Relaxed structures from a DFT study of interstitial Ti in HfO2 (P21/c)

They can include metastable forms, forms that only their symmetry keeps from distorting, and reference structures, such as a clean host or a free molecule. Many lattices were held, and may come from another functional. Learned potentials proposed many of the starting structures, and made any amorphous part.

A supercell with the defect (48 Hf, 96 O and 1 Ti atoms, charge +2), relaxed in r2SCAN:
145
Lattice="-4.2489 10.3633 -5.2169 4.2489 10.3633 5.2169 11.0918 -5.1816 -5.2374" pbc="T T T"
Hf 7.721 5.397 -8.913
O 6.147 6.52 -7.946
O 6.622 3.858 -7.72
O 6.656 9.024 -7.73
O 8.465 0.845 -7.013
O 8.469 6.04 -7.038
O 3.305 6.056 -7.035
O 8.458 11.208 -7.018
Hf 5.094 10.153 -6.754
Hf 5.068 4.989 -6.743
Hf 7.305 2.389 -6.317
Hf 2.182 7.586 -6.303
Hf 7.287 7.551 -6.315
O 9.068 -1.757 -6.071
O 9.037 3.457 -6.055
O -1.164 8.604 -6.097
O 3.906 3.467 -6.049
O 3.902 8.65 -6.041
O 9.021 8.603 -6.048
O 10.845 -3.943 -5.343
O 5.728 1.28 -5.331
O 10.853 1.255 -5.347
O 0.601 6.44 -5.33
O 5.713 6.444 -5.335
O 10.849 6.418 -5.348
O 10.738 11.548 -5.276
O 0.637 11.647 -5.324
O 5.726 11.625 -5.343
O 6.221 3.945 -5.12
O 1.083 9.132 -5.123
O 6.217 9.108 -5.122
O 8.05 1.76 -4.42
O 2.913 6.924 -4.418
O 8.033 6.907 -4.412
O -2.192 12.073 -4.415
O 2.938 12.097 -4.412
O 8.001 12.12 -4.396
Hf 4.661 2.822 -4.156
Hf 9.783 2.812 -4.153
Hf 9.765 7.973 -4.151
Hf 9.769 -2.374 -4.145
Hf -0.449 7.976 -4.108
Hf 4.648 7.99 -4.144
Hf -0.494 13.146 -4.135
Hf 4.662 13.17 -4.142
Hf 9.707 13.173 -4.102
Hf 6.907 0.25 -3.716
Hf 11.976 0.211 -3.713
Hf 1.756 5.398 -3.703
Hf 6.871 5.397 -3.699
Hf 12.002 5.374 -3.725
Hf 11.971 10.543 -3.683
Hf 1.77 10.585 -3.689
Hf 6.862 10.573 -3.711
Hf 6.859 15.768 -3.705
O 8.606 9.517 -3.455
O 8.613 -0.845 -3.45
O 3.482 4.328 -3.438
O 8.601 4.323 -3.429
O -1.639 9.492 -3.45
O 3.482 9.501 -3.421
O 3.458 14.685 -3.423
O 8.566 14.714 -3.439
O 10.414 1.339 -2.738
O 5.306 1.351 -2.721
O 0.181 6.518 -2.721
O 5.302 6.525 -2.721
O 10.448 6.505 -2.747
O 0.185 11.691 -2.724
O 5.299 11.701 -2.724
O 10.41 11.708 -2.712
O 5.17 16.93 -2.717
O 5.812 -1.305 -2.538
O 0.679 3.844 -2.506
O 10.924 3.843 -2.522
O 5.793 3.853 -2.507
O 0.676 9.02 -2.51
O 5.797 9.027 -2.509
O 10.908 9.018 -2.538
O 0.673 14.194 -2.509
O 5.781 14.221 -2.514
O 2.52 0.86 -1.808
O 7.619 0.878 -1.813
O 2.496 6.044 -1.81
O 12.753 6.013 -1.812
O 7.617 6.052 -1.781
O 2.496 11.217 -1.793
O 7.611 11.225 -1.809
O 2.475 16.389 -1.761
Hf 9.349 4.966 -1.555
Hf 9.348 10.182 -1.567
Hf 4.298 -0.088 -1.524
Hf -0.884 4.971 -1.519
Hf 4.208 4.959 -1.542
Hf -0.892 10.147 -1.532
Hf 4.221 10.147 -1.527
Hf -0.929 15.294 -1.514
Hf 4.239 15.29 -1.506
Hf 1.316 2.375 -1.088
Hf 6.472 2.399 -1.096
Hf 11.55 2.374 -1.106
Hf 1.33 7.555 -1.087
Hf 6.427 7.568 -1.123
Hf 11.611 7.553 -1.148
Hf 1.317 12.723 -1.075
Hf 6.443 12.736 -1.102
Hf 1.118 17.879 -0.927
O 3.041 3.447 -0.819
O 13.302 3.425 -0.833
O 8.171 3.471 -0.815
O 3.065 8.62 -0.813
O 8.188 8.631 -0.85
O 3.04 13.811 -0.808
O 4.894 6.412 -0.107
O 10.01 6.45 -0.15
O 4.868 11.622 -0.114
O 10.58 9.178 0.026
O 0.252 3.92 0.112
O 5.341 3.897 0.094
O 10.474 3.943 0.092
O 0.266 9.1 0.105
O 5.378 9.104 0.1
O 0.251 14.264 0.101
O 5.358 14.286 0.1
O 0.216 19.459 0.136
O 2.076 6.895 0.81
O 12.266 6.938 0.799
O 2.072 12.077 0.818
O 7.186 12.098 0.795
O 2.039 17.277 0.836
O 7.142 6.94 0.866
Hf 9.107 8.028 0.916
Hf 3.796 7.959 1.072
Hf 3.784 13.172 1.088
Hf 5.928 5.27 1.51
Hf 5.988 10.618 1.492
O 7.752 9.521 1.746
O 2.608 4.303 1.799
O 2.674 9.489 1.804
O 2.617 14.682 1.796
O 4.415 6.487 2.525
O 4.445 11.687 2.501
Ti 7.233 7.775 2.601
O 5.06 8.977 2.703
Hf 3.368 10.141 3.692
